Relaxed structures: Pnma SrH2(100) on R-3c Al2O3(11-23)

3 cells of SrH2(100) on 2 of Al2O3(11-23), with [011] along [1-100]; the film is strained by +0.1% and −3.3% in the plane and +0.8% along its normal. The learned potential PET-MAD placed the film on the substrate, for up to three pairs of terminations. DFT then relaxed up to 6 Å on each side of the interface, with the rest of the substrate held and the rest of the film rigid, and the same atoms of each slab alone.

The interface (64 Al, 72 H, 96 O and 36 Sr atoms), relaxed in r2SCAN+rVV10:
268
Lattice="2.2049 7.9246 0 -10.229 0 0 0 0 48" pbc="T T F"
Al -5.813 0.337 6.501
Al -0.699 0.337 6.501
O -7.489 0.616 6.511
O -2.375 0.616 6.511
O -6.798 3.357 6.671
O -1.683 3.357 6.671
O -6.132 5.739 6.696
O -1.018 5.739 6.696
O -4.039 3.881 6.782
O 1.076 3.881 6.782
Al -7.748 4.957 6.855
Al -2.634 4.957 6.855
O -3.515 6.601 6.928
O 1.599 6.601 6.928
O -9.819 1.463 7.008
O -4.705 1.463 7.008
Al -8.183 2.3 6.996
Al -3.068 2.3 6.996
Al -5.519 4.222 7.686
Al -0.405 4.222 7.686
Al -5.453 6.993 7.709
Al -0.339 6.993 7.709
O -7.453 4.918 8.679
O -2.339 4.918 8.679
O -8.221 2.165 8.838
O -3.106 2.165 8.838
O -6.737 7.645 8.817
O -1.623 7.645 8.817
O -6.328 0.231 8.942
O -1.214 0.231 8.942
Al -4.86 1.388 8.869
Al 0.255 1.388 8.869
O -4.831 5.72 8.983
O 0.283 5.72 8.983
Al -8.204 6.515 9.062
Al -3.09 6.515 9.062
O -5.661 3.009 9.156
O -0.547 3.009 9.156
Al -7.439 3.528 9.824
Al -2.324 3.528 9.824
Al -7.76 0.737 10.053
Al -2.645 0.737 10.053
O -9.59 1.24 10.718
O -4.476 1.24 10.718
O -8.905 4.016 10.876
O -3.791 4.016 10.876
Al -4.905 5.634 10.876
Al 0.209 5.634 10.876
O -8.23 6.443 10.876
O -3.115 6.443 10.876
O -7.023 2.07 11.11
O -1.909 2.07 11.11
Al -5.233 2.879 11.109
Al -0.119 2.879 11.109
O -6.348 4.497 11.11
O -1.233 4.497 11.11
O -5.673 7.27 11.279
O -0.558 7.27 11.279
Al -7.463 7.768 11.916
Al -2.348 7.768 11.916
Al -7.79 5.013 12.149
Al -2.676 5.013 12.149
O -4.466 5.512 12.787
O 0.649 5.512 12.787
O -5.995 0.361 12.956
O -0.881 0.361 12.956
Al -7.11 1.978 12.957
Al -1.996 1.978 12.957
O -5.32 2.788 12.956
O -0.206 2.788 12.956
O -8.553 0.841 13.19
O -3.438 0.841 13.19
O -7.023 6.339 13.19
O -1.909 6.339 13.19
Al -5.233 7.148 13.189
Al -0.119 7.148 13.189
O -7.878 3.615 13.359
O -2.763 3.615 13.359
Al -4.553 4.113 13.997
Al 0.561 4.113 13.997
Al -4.881 1.358 14.23
Al 0.234 1.358 14.23
O -6.671 1.856 14.868
O -1.556 1.856 14.868
O -5.995 4.63 15.037
O -0.881 4.63 15.037
Al -7.11 6.247 15.037
Al -1.996 6.247 15.037
O -5.32 7.057 15.037
O -0.206 7.057 15.037
O -9.228 2.683 15.271
O -4.114 2.683 15.271
Al -7.438 3.492 15.27
Al -2.323 3.492 15.27
O -8.553 5.11 15.271
O -3.438 5.11 15.271
O -7.878 7.884 15.44
O -2.763 7.884 15.44
Al -6.758 0.457 16.078
Al -1.643 0.457 16.078
Al -4.881 5.627 16.31
Al 0.234 5.627 16.31
O -6.671 6.125 16.948
O -1.556 6.125 16.948
O -8.2 0.974 17.117
O -3.086 0.974 17.117
Al -9.315 2.592 17.118
Al -4.201 2.592 17.118
O -7.525 3.401 17.117
O -2.411 3.401 17.117
O -4.107 6.949 17.336
Al -2.321 7.766 17.324
O -5.644 1.457 17.356
O -0.528 1.462 17.361
O 1.006 6.959 17.365
Al -7.428 7.771 17.38
O -4.953 4.226 17.509
O 0.142 4.223 17.525
Al -6.771 4.722 18.166
Al -1.65 4.732 18.159
Al -7.103 1.958 18.424
Al -1.965 1.98 18.408
O -8.878 2.473 19.083
O -3.746 2.464 19.051
O -3.066 5.246 19.221
O -8.194 5.257 19.229
Al -4.173 6.888 19.174
Al 0.947 6.903 19.218
O -7.526 7.714 19.245
O -2.409 7.653 19.154
O -6.304 3.299 19.414
Al -4.531 4.107 19.37
Al 0.569 4.105 19.403
O -0.502 5.749 19.41
O -5.609 5.752 19.386
O -1.223 3.295 19.469
O -7.174 0.564 19.605
O -2.066 0.627 19.648
Al -3.914 1.041 20.199
Al -8.994 1.196 20.467
Al -6.96 6.333 20.45
Al -1.88 6.269 20.472
O -3.711 6.76 21.128
O -5.303 1.502 21.244
O -4.602 4.005 21.166
O 0.432 4.03 21.231
O 1.38 6.744 21.156
Al -6.22 3.168 21.296
Al -1.19 3.169 21.351
Al -6.809 0.458 21.491
O -0.228 1.533 21.458
O -1.196 7.616 21.45
Al -1.681 0.436 21.585
O -7.699 2.108 21.637
O -6.272 7.572 21.57
O -7.027 4.867 21.679
O -1.973 4.883 21.793
Al -8.734 5.157 21.917
Al -3.706 5.202 21.959
O -2.484 2.1 22.102
H -5.68 2.99 23.242
H -6.694 0.355 23.288
Sr -4.359 0.873 23.342
H 0.374 7.793 23.27
H -4.146 5.636 23.447
H -8.684 5.293 23.527
H 0.016 3.463 23.951
Sr -7.857 2.828 24.068
Sr -6.543 6.835 24.056
Sr -1.177 1.616 24.571
Sr -0.409 5.672 24.569
Sr -4.356 4.008 24.995
H -6.596 4.673 25.074
H -3.412 1.928 25.21
H 1.417 7.198 25.211
H -9.015 1.158 25.4
H -1.933 4.218 25.882
H -4.538 6.419 25.935
H -6.088 2.238 26.123
H 1.127 4.663 26.345
H -1.297 7.254 26.261
H -1.535 1.431 26.966
H -6.996 6.715 27.028
H -4.357 3.983 27.284
Sr -7.679 0.435 27.629
Sr -3.887 1.677 27.596
Sr -6.662 4.457 27.571
Sr 1.004 7.038 27.597
Sr -0.172 3.17 27.801
Sr -2.852 5.759 27.776
H -5.46 0.096 28.345
H -8.143 2.703 28.294
H -0.591 5.409 28.384
H -10.039 0.64 29.081
H -2.484 3.281 29.081
H -5.159 5.923 29.081
H -2.88 0.094 29.434
H -5.554 2.736 29.434
H -8.229 5.377 29.434
H -7.478 0.651 30.17
H 0.076 3.293 30.17
H -2.598 5.934 30.17
Sr -5.219 0.29 30.777
Sr -7.893 2.932 30.777
Sr -0.339 5.573 30.777
Sr -1.441 1.612 30.922
Sr -4.116 4.253 30.922
Sr -6.79 6.895 30.922
H -3.701 1.973 31.529
H -6.375 4.614 31.529
H 1.179 7.256 31.529
H -9.331 1.418 32.265
H -1.777 4.06 32.265
H -4.452 6.701 32.265
H -6.262 1.963 32.62
H -8.937 4.604 32.62
H -1.383 7.246 32.62
H -1.663 1.408 33.354
H -4.338 4.049 33.354
H -7.012 6.691 33.354
Sr -3.924 1.768 33.962
Sr -6.599 4.41 33.962
Sr 0.955 7.051 33.962
Sr -7.699 0.448 34.107
Sr -0.145 3.09 34.107
Sr -2.82 5.731 34.107
H -5.441 0.087 34.715
H -8.116 2.728 34.715
H -0.561 5.37 34.715
H -10.039 0.64 35.45
H -2.484 3.281 35.45
H -5.159 5.923 35.45
H -2.88 0.094 35.804
H -5.554 2.736 35.804
H -8.229 5.377 35.804
H -7.464 0.649 36.513
H 0.09 3.29 36.513
H -2.584 5.932 36.513
Sr -5.219 0.262 37.171
Sr -7.894 2.903 37.171
Sr -0.34 5.545 37.171
Sr -1.428 1.616 37.28
Sr -4.103 4.258 37.28
Sr -6.778 6.899 37.28
H -3.707 1.963 37.866
H -6.382 4.605 37.866
H 1.172 7.246 37.866
H -9.34 1.394 38.635
H -1.786 4.035 38.635
H -4.461 6.677 38.635
H -6.268 1.922 39.035
H -8.943 4.563 39.035
H -1.388 7.205 39.035
H -1.728 1.365 39.655
H -4.403 4.006 39.655
H -7.077 6.648 39.655
Sr -3.925 1.793 40.269
Sr -6.599 4.435 40.269
Sr 0.955 7.076 40.269
Sr -7.751 0.363 40.622
Sr -0.197 3.005 40.622
Sr -2.872 5.646 40.622
H -5.352 0.141 41.258
H -8.027 2.783 41.258
H -0.472 5.424 41.258
H 0.182 0.687 41.494
H -2.493 3.329 41.494
H -5.168 5.971 41.494

The strained slab of Pnma SrH2(100) alone (72 H and 36 Sr atoms), relaxed in r2SCAN+rVV10:
108
Lattice="2.2049 7.9246 0 -10.229 0 0 0 0 32" pbc="T T F"
H -2.866 0.069 6.948
H -5.54 2.71 6.947
H -8.216 5.353 6.947
H -7.575 0.612 7.187
H -0.021 3.253 7.187
H -2.696 5.895 7.187
Sr -5.172 0.385 7.834
Sr -7.846 3.027 7.833
Sr -0.292 5.668 7.834
Sr -1.443 1.595 8.193
Sr -4.118 4.237 8.192
Sr -6.793 6.879 8.193
H -3.643 2.027 8.786
H -6.318 4.669 8.786
H 1.235 7.31 8.786
H -9.326 1.455 9.41
H -1.772 4.097 9.41
H -4.447 6.739 9.411
H -6.249 2.006 9.807
H -8.924 4.647 9.807
H -1.37 7.289 9.807
H -1.653 1.431 10.578
H -4.328 4.072 10.578
H -7.003 6.714 10.579
Sr -3.931 1.779 11.178
Sr -6.606 4.42 11.178
Sr 0.949 7.062 11.179
Sr -7.7 0.489 11.295
Sr -0.146 3.131 11.295
Sr -2.821 5.773 11.294
H -5.451 0.107 11.923
H -8.126 2.748 11.923
H -0.571 5.39 11.922
H -10.041 0.659 12.645
H -2.487 3.301 12.645
H -5.162 5.942 12.645
H -2.882 0.114 12.998
H -5.557 2.755 12.998
H -8.232 5.397 12.998
H -7.481 0.671 13.734
H 0.074 3.312 13.734
H -2.601 5.954 13.734
Sr -5.221 0.31 14.341
Sr -7.896 2.951 14.341
Sr -0.342 5.593 14.341
Sr -1.444 1.631 14.487
Sr -4.118 4.273 14.487
Sr -6.793 6.914 14.487
H -3.703 1.992 15.093
H -6.378 4.634 15.093
H 1.176 7.275 15.093
H -9.334 1.438 15.829
H -1.779 4.08 15.829
H -4.454 6.721 15.829
H -6.265 1.982 16.184
H -8.94 4.624 16.184
H -1.386 7.265 16.184
H -1.666 1.427 16.918
H -4.34 4.069 16.918
H -7.015 6.71 16.918
Sr -3.927 1.788 17.526
Sr -6.602 4.429 17.526
Sr 0.953 7.071 17.526
Sr -7.702 0.468 17.671
Sr -0.148 3.109 17.671
Sr -2.822 5.751 17.671
H -5.444 0.107 18.28
H -8.119 2.748 18.28
H -0.564 5.39 18.28
H -10.041 0.659 19.015
H -2.487 3.301 19.015
H -5.162 5.942 19.015
H -2.882 0.114 19.368
H -5.557 2.755 19.368
H -8.232 5.397 19.368
H -7.467 0.668 20.077
H 0.087 3.31 20.077
H -2.587 5.951 20.077
Sr -5.222 0.282 20.735
Sr -7.897 2.923 20.735
Sr -0.342 5.565 20.735
Sr -1.431 1.636 20.844
Sr -4.106 4.278 20.844
Sr -6.78 6.919 20.844
H -3.71 1.983 21.43
H -6.385 4.624 21.43
H 1.17 7.266 21.43
H -9.343 1.413 22.199
H -1.789 4.055 22.199
H -4.464 6.697 22.199
H -6.271 1.941 22.599
H -8.945 4.583 22.599
H -1.391 7.224 22.599
H -1.73 1.385 23.219
H -4.405 4.026 23.219
H -7.08 6.668 23.219
Sr -3.927 1.813 23.833
Sr -6.602 4.455 23.833
Sr 0.952 7.096 23.833
Sr -7.754 0.383 24.187
Sr -0.2 3.024 24.187
Sr -2.874 5.666 24.187
H -5.355 0.161 24.822
H -8.029 2.803 24.822
H -0.475 5.444 24.822
H 0.179 0.707 25.058
H -2.496 3.349 25.058
H -5.17 5.99 25.058
